Relaxed structures from a DFT study of interstitial H near the interface of HfO2/SiO2 on Si(001)

They can include metastable forms and reference structures, such as a clean host or a free molecule. Learned potentials proposed many of the starting structures, and made any amorphous part.

A periodic cell (H5Hf33O130Si122, charge +1), relaxed in HSE06:
290
Lattice="10.8885 0 0 0 10.8885 0 1.0762 -0.3654 37.9438" pbc="T T T"
O 2.868 2.712 0.166
O 8.332 8.102 0.224
Si 4.043 3.838 0.28
Si 9.474 9.255 0.256
Si 1.604 1.717 0.41
Si 2.016 7.041 0.358
Si 4.117 9.38 0.413
Si 7.21 6.963 0.489
Si 7.52 1.786 0.562
Si 9.187 3.561 0.609
Si 0.255 8.134 1.529
Si 2.838 0.04 1.606
Si 5.684 2.767 1.645
Si 8.494 0.005 1.701
Si 3.037 5.451 1.702
Si 5.643 8.183 1.735
Si 0.111 2.747 1.845
Si 8.315 5.372 1.788
Si 4.283 1.364 2.962
Si 9.798 6.78 2.978
Si 1.541 9.516 2.982
Si 7.046 9.559 3.032
Si 1.572 4.145 3.052
Si 6.935 4.088 3.144
Si 4.352 6.787 3.111
Si 9.794 1.277 3.179
Si 8.417 8.15 4.346
Si 5.64 0.011 4.364
Si 2.939 2.725 4.354
Si 8.36 2.69 4.417
Si 0.225 5.474 4.419
Si 2.922 8.174 4.364
Si 5.653 5.45 4.514
Si 0.268 10.818 4.474
Si 9.745 4.073 5.748
Si 4.296 9.525 5.738
Si 6.992 1.347 5.757
Si 1.619 1.355 5.762
Si 4.259 4.065 5.78
Si 1.578 6.831 5.758
Si 7.072 6.816 5.776
Si 9.746 9.48 5.772
Si 2.961 -0.001 7.131
Si 8.374 -0.019 7.083
Si 0.225 2.709 7.101
Si 5.646 2.712 7.109
Si 8.406 5.43 7.134
Si 2.918 5.457 7.107
Si 0.216 8.142 7.139
Si 5.673 8.167 7.101
Si 9.733 1.34 8.444
Si 4.325 1.361 8.492
Si 1.569 4.096 8.458
Si 7.012 4.062 8.464
Si 4.304 6.794 8.46
Si 9.756 6.787 8.509
Si 1.581 9.511 8.473
Si 7.042 9.52 8.46
Si 5.702 -0.013 9.816
Si 11.069 -0.039 9.802
Si 8.36 2.684 9.814
Si 2.959 2.764 9.799
Si 5.659 5.426 9.819
Si 2.963 8.162 9.828
Si 8.382 8.164 9.841
Si 11.112 5.424 9.855
Si 1.571 1.366 11.045
Si 7.056 1.297 11.223
Si 4.326 4.088 11.224
Si 9.698 4.056 11.161
Si 1.601 6.801 11.188
Si 6.983 6.812 11.173
Si 4.358 9.527 11.167
Si 9.724 9.512 11.238
Si 2.98 0.08 12.377
Si 11.072 2.636 12.409
Si 8.377 5.501 12.512
Si 5.658 2.639 12.555
Si 2.966 5.474 12.573
Si 5.699 8.183 12.594
Si 11.131 8.155 12.55
Si 8.347 -0.073 12.672
Si 1.537 4.015 13.693
Si 1.68 9.6 13.715
Si 7.189 3.917 13.785
Si 4.291 1.291 13.923
Si 9.825 1.272 13.898
Si 9.764 6.801 13.919
Si 4.198 6.973 13.975
Si 7.012 9.456 14.134
H 6.125 4.558 14.83
Si 0.591 0.164 15.146
Si 2.641 2.513 15.062
Si 10.951 5.155 15.057
Si 8.793 2.887 15.186
Si 3.271 8.806 15.214
Si 5.118 10.387 15.227
Si 8.265 7.83 15.434
Si 5.674 6.011 15.455
O 1.594 1.374 15.577
O 9.849 4.055 15.636
O 7.104 6.682 15.684
H 0.842 5.78 16.144
O 3.044 3.343 16.397
O 8.137 2.19 16.496
O 11.212 10.243 16.541
H 5.402 -0.074 16.625
O 2.499 8.668 16.675
O 5.019 5.605 16.848
O 8.89 8.082 16.927
Si 1.287 9.369 17.535
O 6.439 3.637 17.747
Si 2.558 3.381 17.949
Si 7.803 2.771 17.98
O 10.031 5.927 17.954
O 1.039 3.984 18.055
Si 5.276 4.682 18.167
Si 9.78 7.51 18.183
O 11.217 8.248 18.185
O 9.176 3.516 18.442
O 2.641 1.894 18.538
O 3.799 4.199 18.632
Si 10.473 4.51 18.633
O 1.955 10.269 18.692
O 7.343 1.61 18.975
O 5.943 5.551 19.334
Si 2.05 0.772 19.53
O 9.002 7.761 19.6
O 11.439 1.283 19.89
O 6.633 10.133 19.963
Si 7.484 0.613 20.242
O 10.683 4.751 20.195
O 9.088 0.347 20.371
O 2.924 0.621 20.864
Si 6.377 5.207 20.861
Si 10.354 1.07 21.045
O 7.815 4.547 21.108
Si 9.191 8.018 21.203
Hf 5.985 8.85 21.307
O 5.266 4.182 21.468
O 6.374 6.697 21.511
O 7.054 1.249 21.647
O 10.369 8.97 21.55
O 3.248 5.795 21.667
Hf 9.709 4.5 21.842
O 4.143 8.264 21.846
O 10.021 2.455 21.887
O 7.854 8.606 22.017
O 9.303 6.611 22.053
O 1.552 7.737 22.138
O 2.839 3.184 22.183
Si 3.871 4.407 22.215
O 10.966 0.297 22.329
Si 3.014 7.229 22.362
O 5.392 10.305 22.581
Hf 3.133 1.071 22.79
O 11.274 4.845 23.147
Hf 0.682 9.263 23.11
Hf 7.575 6.687 23.334
O 2.572 9.993 23.27
Hf 6.568 0.888 23.542
O 4.882 1.982 23.585
O 1.561 1.842 23.703
O 6.466 5.06 23.82
O 3.821 4.647 23.861
O 8.849 4.907 23.94
Hf 10.418 1.568 23.955
O 8.392 2.025 23.999
O 3.348 7.26 24.032
O 5.874 7.66 24.039
Hf 4.428 9.238 24.135
Hf 1.828 3.856 24.182
O 11.457 7.86 24.646
Hf 10.419 6.067 24.738
O 10.631 10.638 24.732
O 8.728 7.482 24.786
O 6.209 10.193 24.896
Hf 7.488 3.65 25.015
Hf 5.037 5.962 24.99
O 3.7 0.362 25.053
O 10.995 3.096 25.256
O 6.568 1.715 25.534
O 1.369 5.516 25.456
Hf 4.531 2.225 25.718
O 2.702 3.03 25.887
O 5.574 4.045 25.92
Hf 2.148 7.348 26.008
O 3.701 8.808 26.026
O 6.694 6.298 26.324
O 3.747 6.064 26.504
O 8.599 9.797 26.523
O 9.78 6.025 26.609
Hf 6.814 -0.221 26.764
Hf 8.294 7.613 26.79
Hf 10.518 10.456 26.788
O 1.448 0.8 26.853
O 7.977 3.784 26.908
O 1.271 9.146 26.868
Hf 3.008 10.5 26.914
O 9.921 1.485 27.038
Hf 0.926 2.737 27.163
O 4.685 0.916 27.342
O 6.502 8.843 27.562
Hf 6.503 4.946 27.898
O 9.965 7.959 28.024
O 1.934 6.927 28.062
O 7.253 1.164 28.183
O 10.377 3.939 28.202
O 2.236 3.809 28.315
Hf 8.864 2.523 28.379
O 4.904 3.695 28.453
Hf 3.367 5.495 28.487
O 8.016 6.201 28.546
Hf 9.948 5.882 28.75
O 5.209 6.417 28.842
O 2.763 9.743 28.869
O 10.617 10.353 28.865
Hf 0.825 8.535 28.974
Hf 5.59 1.905 29.203
O 0.917 1.893 29.354
O 7.291 3.492 29.409
Hf 5.764 8.354 29.393
O 5.397 10.503 29.642
O 3.725 1.529 29.896
O 11.061 6.958 30.11
Hf 2.352 2.993 30.2
O 9.261 1.893 30.265
O 2.893 5.126 30.371
O 7.373 8.232 30.379
Hf 3.603 10.387 30.521
Hf 10.888 0.507 30.579
O 9.539 4.665 30.764
O 4.41 8.504 30.896
O 0.901 9.379 30.879
O 5.854 2.507 31.243
Hf 7.925 3.259 31.399
O 1.939 0.867 31.602
O 1.065 3.707 31.662
Si 7.714 8.427 31.943
Si 10.585 4.513 31.974
O 3.513 3.408 32.057
O 7.072 4.937 32.094
Hf 11.161 7.881 32.135
O 9.173 7.867 32.198
O 9.879 0.113 32.272
O 2.402 7.232 32.257
O 7.465 9.971 32.321
Si 4.826 2.611 32.509
Hf 2.52 5.207 32.454
O 7.82 1.727 32.637
O 11.245 5.831 32.614
O 3.208 9.857 32.695
O 6.512 7.607 32.763
Si 8.413 0.265 32.922
O 4.243 1.135 32.877
O 4.735 5.972 32.95
Si 2.736 0.489 32.989
Hf 4.059 7.973 32.959
O 9.787 3.604 33.091
Si 6.382 5.958 33.099
O 5.427 3.312 33.852
O 11.189 8.717 33.935
O 1.918 0.792 34.312
O 2.441 5.221 34.415
O 8.271 0.077 34.546
O 7.19 5.854 34.514
Si 9.994 3.443 34.745
O 3.422 7.637 34.819
O 11.516 2.889 35.103
O 3.491 2.526 35.348
O 8.806 2.509 35.273
O 9.632 4.91 35.306
O 9.266 7.461 35.26
Si 1.959 1.952 35.45
Si 5.114 2.787 35.375
Si 2.452 6.471 35.433
Si 10.759 8.137 35.364
O 6.21 1.573 35.52
Si 8.486 6.062 35.478
Si 7.821 1.247 35.557
O 11.837 6.996 35.741
O 5.438 3.785 36.627
O 10.803 9.215 36.612
O 1.874 1.251 36.911
O 2.88 5.897 36.897
O 7.861 5.999 36.978
O 8.154 0.786 37.062
H 5.844 9.587 37.15
H 10.748 3.621 37.227
O 4.107 7.885 37.897

A periodic cell (H5Hf33O130Si122, net moment 1 μB), relaxed in HSE06:
290
Lattice="10.8885 0 0 0 10.8885 0 1.0762 -0.3654 37.9438" pbc="T T T"
O 2.882 2.705 0.146
O 8.346 8.094 0.204
Si 4.054 3.833 0.281
Si 9.485 9.251 0.257
Si 1.619 1.712 0.411
Si 2.028 7.038 0.361
Si 4.131 9.371 0.409
Si 7.223 6.959 0.49
Si 7.531 1.78 0.564
Si 9.201 3.552 0.605
Si 0.268 8.131 1.529
Si 2.853 0.033 1.602
Si 5.697 2.761 1.644
Si 8.505 -0.001 1.702
Si 3.048 5.445 1.702
Si 5.657 8.179 1.734
Si 0.126 2.743 1.843
Si 8.333 5.366 1.781
Si 4.297 1.357 2.962
Si 9.813 6.773 2.977
Si 1.557 9.51 2.98
Si 7.06 9.553 3.034
Si 1.586 4.139 3.054
Si 6.956 4.081 3.137
Si 4.367 6.78 3.109
Si 9.81 1.27 3.177
Si 8.432 8.142 4.346
Si 5.655 0.006 4.365
Si 2.955 2.718 4.354
Si 8.376 2.684 4.416
Si 0.239 5.469 4.42
Si 2.938 8.168 4.363
Si 5.675 5.441 4.504
Si 0.285 10.812 4.47
Si 4.311 9.518 5.74
Si 1.635 1.347 5.761
Si 7.009 1.342 5.757
Si 4.286 4.058 5.77
Si 9.761 4.066 5.75
Si 1.595 6.825 5.757
Si 7.087 6.804 5.773
Si 9.764 9.474 5.767
Si 2.977 -0.007 7.135
Si 8.393 -0.026 7.079
Si 0.244 2.701 7.101
Si 5.662 2.705 7.111
Si 8.42 5.422 7.136
Si 2.949 5.452 7.092
Si 0.231 8.138 7.137
Si 5.689 8.155 7.097
Si 9.748 1.334 8.445
Si 1.612 4.087 8.437
Si 7.062 9.505 8.448
Si 4.344 1.351 8.496
Si 7.027 4.053 8.469
Si 4.32 6.787 8.462
Si 9.775 6.78 8.507
Si 1.594 9.505 8.474
Si 5.726 -0.033 9.805
Si 11.083 -0.045 9.808
Si 8.376 2.673 9.817
Si 2.982 2.762 9.803
Si 5.673 5.42 9.825
Si 11.156 5.413 9.82
Si 2.974 8.157 9.829
Si 8.395 8.155 9.84
Si 1.585 1.367 11.047
Si 9.741 4.064 11.117
Si 7.058 1.285 11.22
Si 4.341 4.086 11.24
Si 1.61 6.793 11.185
Si 6.999 6.807 11.176
Si 4.376 9.518 11.163
Si 9.729 9.507 11.242
Si 3.003 0.083 12.372
Si 11.072 2.634 12.404
Si 8.427 5.475 12.453
Si 5.7 2.645 12.551
Si 2.982 5.49 12.582
Si 11.135 8.146 12.553
Si 5.684 8.158 12.599
Si 8.35 -0.083 12.682
Si 7.305 3.877 13.685
Si 1.548 4.014 13.679
Si 1.693 9.6 13.7
Si 4.314 1.306 13.914
Si 9.826 1.273 13.908
Si 9.752 6.782 13.903
Si 4.204 6.967 14.017
Si 7 9.425 14.127
H 5.842 4.477 15.041
Si 10.952 5.145 15.041
Si 0.604 0.171 15.119
Si 2.655 2.518 15.052
Si 8.789 2.905 15.16
Si 3.266 8.802 15.2
Si 5.112 10.382 15.211
Si 8.197 7.749 15.413
Si 5.603 5.889 15.506
O 1.615 1.372 15.571
O 7.064 6.59 15.64
O 9.873 4.041 15.654
H 0.846 5.779 16.124
O 3.046 3.351 16.399
O 8.089 2.243 16.48
O 11.206 10.263 16.525
H 5.405 -0.081 16.609
O 2.484 8.676 16.67
O 8.83 8.037 16.912
O 4.963 5.805 16.996
Si 1.268 9.376 17.51
O 6.403 3.717 17.762
Si 2.551 3.385 17.943
Si 7.756 2.824 17.954
O 10.032 5.93 17.955
O 1.023 3.969 18.059
Si 5.231 4.758 18.193
Si 9.751 7.509 18.153
O 11.176 8.269 18.163
O 2.634 1.895 18.535
O 9.142 3.534 18.452
Si 10.457 4.506 18.613
O 3.772 4.207 18.659
O 1.923 10.264 18.695
O 7.303 1.658 18.965
O 5.907 5.567 19.405
Si 2.033 0.773 19.513
O 8.988 7.755 19.595
O 11.428 1.296 19.893
O 6.621 10.163 19.961
Si 7.46 0.658 20.221
O 10.668 4.746 20.185
O 9.062 0.384 20.367
O 2.902 0.626 20.861
Si 6.363 5.204 20.903
Si 10.339 1.085 21.038
O 7.806 4.558 21.158
Si 9.187 8.018 21.188
Hf 5.99 8.856 21.282
O 5.267 4.166 21.518
O 10.365 8.971 21.542
O 7.029 1.281 21.637
O 6.359 6.697 21.558
O 3.257 5.801 21.679
Hf 9.713 4.513 21.831
O 10.019 2.465 21.899
O 4.153 8.275 21.886
O 7.848 8.61 22.003
O 9.304 6.622 22.064
O 1.556 7.744 22.137
O 2.819 3.196 22.197
Si 3.862 4.408 22.233
O 10.945 0.301 22.325
Si 3.016 7.233 22.372
O 5.41 10.299 22.572
Hf 3.114 1.076 22.776
Hf 0.675 9.268 23.1
O 11.269 4.857 23.154
Hf 7.572 6.687 23.34
O 2.565 10.002 23.268
Hf 6.56 0.899 23.525
O 4.866 1.978 23.58
O 1.548 1.842 23.705
O 6.461 5.061 23.838
Hf 10.407 1.571 23.948
O 3.811 4.646 23.88
O 8.384 2.028 24.001
O 8.845 4.917 23.958
O 3.341 7.257 24.043
O 5.875 7.658 24.074
Hf 4.433 9.235 24.122
Hf 1.815 3.858 24.185
O 11.456 7.867 24.642
Hf 10.414 6.077 24.738
O 10.624 10.641 24.731
O 8.725 7.494 24.794
O 6.204 10.202 24.891
Hf 7.486 3.654 25.021
Hf 5.033 5.964 25.002
O 3.692 0.365 25.059
O 10.986 3.097 25.259
O 6.558 1.721 25.528
O 1.361 5.521 25.464
Hf 4.523 2.227 25.708
O 2.692 3.03 25.892
O 5.57 4.047 25.937
Hf 2.145 7.354 26.005
O 3.697 8.812 26.021
O 6.692 6.299 26.339
O 3.741 6.068 26.512
O 8.594 9.803 26.526
O 9.775 6.032 26.613
Hf 6.809 -0.212 26.754
Hf 8.289 7.617 26.792
Hf 10.515 10.458 26.784
O 1.442 0.802 26.855
O 7.974 3.786 26.915
O 1.267 9.149 26.868
Hf 3.007 10.503 26.907
O 9.917 1.486 27.041
Hf 0.922 2.739 27.162
O 4.681 0.924 27.341
O 6.493 8.853 27.56
Hf 6.5 4.947 27.906
O 9.96 7.966 28.027
O 1.93 6.933 28.064
O 7.248 1.169 28.18
O 10.374 3.941 28.203
O 2.23 3.816 28.316
Hf 8.861 2.525 28.38
O 4.898 3.705 28.472
Hf 3.363 5.501 28.491
O 8.014 6.201 28.556
Hf 9.946 5.885 28.749
O 5.205 6.425 28.847
O 2.763 9.744 28.868
O 10.616 10.357 28.866
Hf 0.822 8.538 28.973
Hf 5.586 1.906 29.203
O 0.916 1.896 29.356
O 7.289 3.492 29.413
Hf 5.76 8.362 29.391
O 5.394 10.51 29.646
O 3.72 1.531 29.896
O 11.06 6.96 30.109
Hf 2.352 2.998 30.198
O 9.261 1.893 30.265
O 2.887 5.13 30.374
O 7.37 8.239 30.375
Hf 3.598 10.39 30.521
Hf 10.888 0.509 30.578
O 9.54 4.664 30.764
O 4.408 8.508 30.895
O 0.902 9.38 30.879
O 5.853 2.506 31.244
Hf 7.925 3.259 31.4
O 1.938 0.865 31.602
O 1.065 3.705 31.664
Si 7.713 8.428 31.939
Si 10.585 4.511 31.974
O 3.515 3.409 32.055
O 7.072 4.938 32.09
Hf 11.162 7.882 32.135
O 9.173 7.868 32.19
O 9.879 0.113 32.27
O 2.402 7.231 32.257
O 7.465 9.972 32.319
Si 4.826 2.611 32.51
Hf 2.519 5.206 32.456
O 7.82 1.725 32.634
O 11.245 5.831 32.613
O 3.206 9.856 32.696
O 6.513 7.608 32.759
Si 8.413 0.265 32.923
O 4.242 1.134 32.872
O 4.737 5.973 32.948
Si 2.735 0.488 32.99
Hf 4.059 7.973 32.96
O 9.787 3.603 33.089
Si 6.384 5.959 33.099
O 5.431 3.31 33.85
O 11.188 8.719 33.932
O 1.919 0.79 34.311
O 2.446 5.221 34.414
O 8.273 0.076 34.543
O 7.194 5.855 34.51
Si 9.997 3.442 34.746
O 3.423 7.636 34.815
O 11.52 2.887 35.094
O 9.269 7.461 35.249
O 3.494 2.526 35.337
O 8.807 2.506 35.266
O 9.635 4.91 35.3
Si 5.118 2.786 35.377
Si 2.455 6.469 35.436
Si 10.761 8.138 35.364
O 6.213 1.569 35.515
Si 1.963 1.951 35.452
Si 8.489 6.062 35.48
Si 7.824 1.244 35.56
O 11.838 6.992 35.728
O 5.446 3.785 36.623
O 10.812 9.214 36.608
O 1.883 1.249 36.908
O 2.882 5.896 36.895
O 7.865 5.999 36.975
O 8.163 0.781 37.059
H 5.855 9.575 37.142
H 10.756 3.603 37.217
O 4.123 7.874 37.886

A periodic cell (H5Hf33O130Si122, charge -1), relaxed in HSE06:
290
Lattice="10.8885 0 0 0 10.8885 0 1.0762 -0.3654 37.9438" pbc="T T T"
O 2.879 2.734 0.135
O 8.343 8.121 0.188
Si 4.054 3.86 0.283
Si 9.484 9.276 0.256
Si 1.621 1.738 0.42
Si 2.027 7.067 0.368
Si 4.126 9.401 0.411
Si 7.223 6.986 0.492
Si 7.53 1.808 0.573
Si 9.199 3.582 0.609
Si 0.267 8.162 1.534
Si 2.855 0.063 1.61
Si 5.696 2.794 1.65
Si 8.508 0.028 1.705
Si 3.051 5.476 1.705
Si 5.656 8.211 1.732
Si 0.127 2.776 1.845
Si 8.333 5.399 1.786
Si 4.296 1.391 2.969
Si 9.81 6.807 2.984
Si 1.554 9.545 2.987
Si 7.058 9.586 3.036
Si 6.952 4.119 3.145
Si 1.585 4.174 3.057
Si 4.366 6.817 3.112
Si 9.81 1.305 3.179
Si 5.656 0.042 4.372
Si 8.377 2.721 4.421
Si 2.954 2.757 4.36
Si 0.24 5.506 4.426
Si 2.938 8.205 4.369
Si 8.429 8.179 4.352
Si 0.284 -0.037 4.477
Si 5.672 5.484 4.513
Si 4.309 9.559 5.747
Si 1.633 1.389 5.768
Si 7.009 1.381 5.764
Si 4.282 4.101 5.779
Si 9.759 4.106 5.757
Si 1.595 6.864 5.764
Si 7.081 6.85 5.785
Si 9.761 9.513 5.772
Si 2.978 0.04 7.14
Si 8.392 0.014 7.088
Si 0.245 2.744 7.111
Si 5.665 2.752 7.114
Si 2.945 5.492 7.107
Si 8.415 5.464 7.14
Si 0.23 8.18 7.14
Si 5.687 8.206 7.116
Si 4.341 1.407 8.498
Si 9.747 1.375 8.451
Si 1.603 4.133 8.457
Si 7.026 4.098 8.48
Si 4.32 6.828 8.474
Si 9.765 6.828 8.505
Si 1.593 9.552 8.475
Si 7.056 9.564 8.472
Si 5.726 0.049 9.826
Si 11.084 -0.001 9.814
Si 8.381 2.716 9.825
Si 2.991 2.814 9.819
Si 5.674 5.463 9.841
Si 11.135 5.465 9.829
Si 2.97 8.206 9.83
Si 8.39 8.196 9.85
Si 1.595 1.406 11.05
Si 9.74 4.103 11.134
Si 1.597 6.84 11.179
Si 7.016 6.837 11.196
Si 4.383 9.568 11.151
Si 9.726 9.553 11.246
Si 7.054 1.367 11.257
Si 4.348 4.131 11.268
Si 3.012 0.12 12.372
Si 11.097 2.688 12.409
Si 8.408 5.471 12.499
Si 5.739 2.755 12.63
Si 2.985 5.565 12.571
Si 5.686 8.214 12.583
Si 11.122 8.185 12.557
Si 8.345 -0.035 12.682
Si 1.575 4.078 13.683
Si 1.691 9.636 13.693
Si 9.809 1.348 13.891
Si 4.327 1.352 13.901
Si 7.101 4.164 13.944
Si 9.731 6.822 13.908
Si 4.269 6.969 13.993
Si 7.006 9.461 14.128
H 4.602 4.412 14.812
Si 2.688 2.572 15.04
Si 10.958 5.195 15.035
Si 0.599 0.229 15.099
Si 8.753 3.004 15.132
Si 5.644 5.552 15.219
Si 3.289 8.8 15.165
Si 5.107 10.415 15.191
Si 8.12 7.725 15.42
O 1.618 1.422 15.53
O 6.952 6.649 15.617
O 9.888 4.085 15.657
H 0.844 5.823 16.129
O 3.034 3.323 16.439
O 8.15 2.256 16.465
O 11.218 10.306 16.508
H 5.39 -0.049 16.593
O 2.482 8.677 16.635
O 5.137 5.517 16.811
O 8.804 8.011 16.918
Si 1.268 9.381 17.465
O 6.44 3.547 17.937
Si 7.838 2.741 17.968
Si 2.581 3.386 17.971
O 10.043 5.921 17.987
O 1.057 3.978 18.103
Si 5.291 4.675 18.135
Si 9.748 7.505 18.135
O 11.166 8.283 18.128
O 9.198 3.491 18.488
O 2.653 1.9 18.589
Si 10.485 4.498 18.626
O 3.811 4.206 18.668
O 1.933 10.249 18.671
O 7.484 1.493 18.922
O 5.925 5.561 19.345
Si 2.035 0.745 19.499
O 9.017 7.75 19.607
O 11.421 1.252 19.882
O 6.649 10.089 19.965
Si 7.511 0.567 20.224
O 10.686 4.738 20.208
O 9.093 0.259 20.481
Si 6.36 5.173 20.839
O 2.888 0.576 20.863
Si 10.371 1.029 21.055
O 7.802 4.534 21.146
Si 9.194 7.983 21.198
Hf 5.994 8.79 21.266
O 5.266 4.143 21.481
O 6.348 6.65 21.54
O 7.026 1.242 21.606
O 10.348 8.942 21.612
O 3.245 5.767 21.683
Hf 9.707 4.469 21.817
O 10.031 2.415 21.905
O 4.153 8.239 21.911
O 7.841 8.55 22.013
O 9.312 6.579 22.068
O 2.819 3.162 22.184
Si 3.868 4.371 22.21
O 1.556 7.713 22.154
O 11.034 0.281 22.337
Si 3.013 7.195 22.381
O 5.434 10.244 22.563
Hf 3.102 1.043 22.76
Hf 0.689 9.242 23.123
O 11.265 4.817 23.157
Hf 7.569 6.632 23.319
O 2.587 9.968 23.286
Hf 6.563 0.862 23.493
O 4.865 1.931 23.559
O 1.567 1.827 23.732
O 6.459 5.011 23.843
Hf 10.422 1.55 23.946
O 3.825 4.599 23.866
O 8.391 1.989 23.995
O 8.844 4.877 23.962
O 3.34 7.211 24.053
O 5.876 7.608 24.071
Hf 4.447 9.193 24.111
Hf 1.824 3.837 24.182
Hf 10.414 6.046 24.727
O 11.454 7.84 24.661
O 10.627 10.62 24.736
O 8.716 7.452 24.783
O 6.206 10.171 24.884
Hf 7.49 3.614 25.018
Hf 5.033 5.923 24.999
O 3.696 0.343 25.074
O 10.988 3.07 25.265
O 6.557 1.69 25.512
O 1.361 5.494 25.463
Hf 4.521 2.195 25.69
O 2.698 3.014 25.9
O 5.574 4.014 25.95
Hf 2.148 7.327 26.008
O 3.699 8.784 26.018
O 6.687 6.28 26.343
O 3.744 6.035 26.516
O 8.598 9.777 26.518
O 9.775 6.01 26.608
Hf 6.817 -0.228 26.738
Hf 8.291 7.59 26.777
Hf 10.52 10.434 26.786
O 1.447 0.779 26.864
O 7.976 3.762 26.915
O 1.274 9.13 26.872
Hf 3.015 10.48 26.902
O 9.92 1.461 27.048
Hf 0.93 2.718 27.161
O 4.683 0.917 27.345
O 6.49 8.846 27.558
Hf 6.503 4.928 27.904
O 9.968 7.948 28.016
O 1.934 6.912 28.068
O 7.249 1.153 28.174
O 10.377 3.923 28.202
O 2.23 3.8 28.323
Hf 8.864 2.507 28.378
O 4.897 3.702 28.492
Hf 3.373 5.481 28.496
O 8.02 6.182 28.553
Hf 9.952 5.869 28.741
O 5.21 6.416 28.851
O 2.771 9.723 28.871
O 10.617 10.337 28.871
Hf 0.828 8.521 28.972
Hf 5.585 1.889 29.2
O 0.918 1.879 29.364
O 7.292 3.473 29.412
Hf 5.762 8.354 29.388
O 5.396 10.505 29.654
O 3.72 1.519 29.898
O 11.059 6.948 30.107
Hf 2.352 2.985 30.203
O 9.262 1.876 30.266
O 2.886 5.119 30.38
O 7.374 8.238 30.372
Hf 3.597 10.379 30.523
Hf 10.889 0.495 30.581
O 9.543 4.65 30.762
O 4.412 8.499 30.897
O 0.909 9.367 30.88
O 5.853 2.497 31.244
Hf 7.926 3.248 31.398
O 1.94 0.854 31.608
O 1.066 3.692 31.67
Si 7.717 8.421 31.937
Si 10.585 4.501 31.975
O 3.515 3.399 32.06
O 7.075 4.93 32.089
Hf 11.166 7.872 32.136
O 9.176 7.858 32.185
O 9.882 0.105 32.277
O 2.404 7.221 32.257
O 7.47 9.962 32.328
Si 4.83 2.603 32.513
Hf 2.52 5.196 32.462
O 7.821 1.716 32.632
O 11.247 5.821 32.612
O 3.21 9.848 32.7
O 6.516 7.599 32.754
Si 8.416 0.258 32.931
O 4.246 1.126 32.876
Si 2.739 0.481 32.996
O 4.741 5.965 32.95
Hf 4.063 7.964 32.958
O 9.785 3.599 33.091
Si 6.388 5.951 33.099
O 5.435 3.308 33.849
O 11.189 8.72 33.925
O 1.923 0.788 34.316
O 2.449 5.226 34.42
O 7.199 5.853 34.509
O 8.271 0.079 34.552
Si 9.997 3.444 34.75
O 3.425 7.639 34.812
O 11.521 2.888 35.09
O 9.271 7.466 35.24
O 3.494 2.532 35.329
O 8.804 2.511 35.262
O 9.637 4.915 35.297
Si 5.119 2.793 35.38
Si 2.456 6.477 35.441
Si 10.761 8.147 35.363
O 6.211 1.574 35.517
Si 1.965 1.953 35.455
Si 8.492 6.069 35.483
Si 7.823 1.25 35.569
O 11.837 6.998 35.721
O 5.447 3.8 36.616
O 10.815 9.228 36.599
O 1.885 1.26 36.912
O 2.883 5.917 36.901
O 7.869 6.014 36.976
O 8.163 0.799 37.067
H 5.845 9.603 37.139
H 10.745 3.628 37.215
O 4.118 7.905 37.879
